Relaxed crystal structures

As2S2O9 (P21/c), relaxed in r2SCAN:
{"group": "P2_1/c", "cell": {"a": 6.787, "b": 6.759, "c": 16.798, "beta": 94.89}, "sites": [["As", "4e", 0.1778, 0.1168, 0.205], ["As", "4e", 0.2974, 0.2396, 0.5348], ["S", "4e", 0.145, 0.7223, 0.4326], ["S", "4e", 0.2715, 0.5648, 0.1751], ["O", "4e", 0.0275, 0.2236, 0.0124], ["O", "4e", 0.0654, 0.6073, 0.3575], ["O", "4e", 0.1447, 0.7341, 0.1798], ["O", "4e", 0.1672, 0.1059, 0.7159], ["O", "4e", 0.1966, 0.5797, 0.9124], ["O", "4e", 0.268, 0.5066, 0.0861], ["O", "4e", 0.2992, 0.603, 0.4723], ["O", "4e", 0.3278, 0.1223, 0.124], ["O", "4e", 0.472, 0.5827, 0.2082]]}
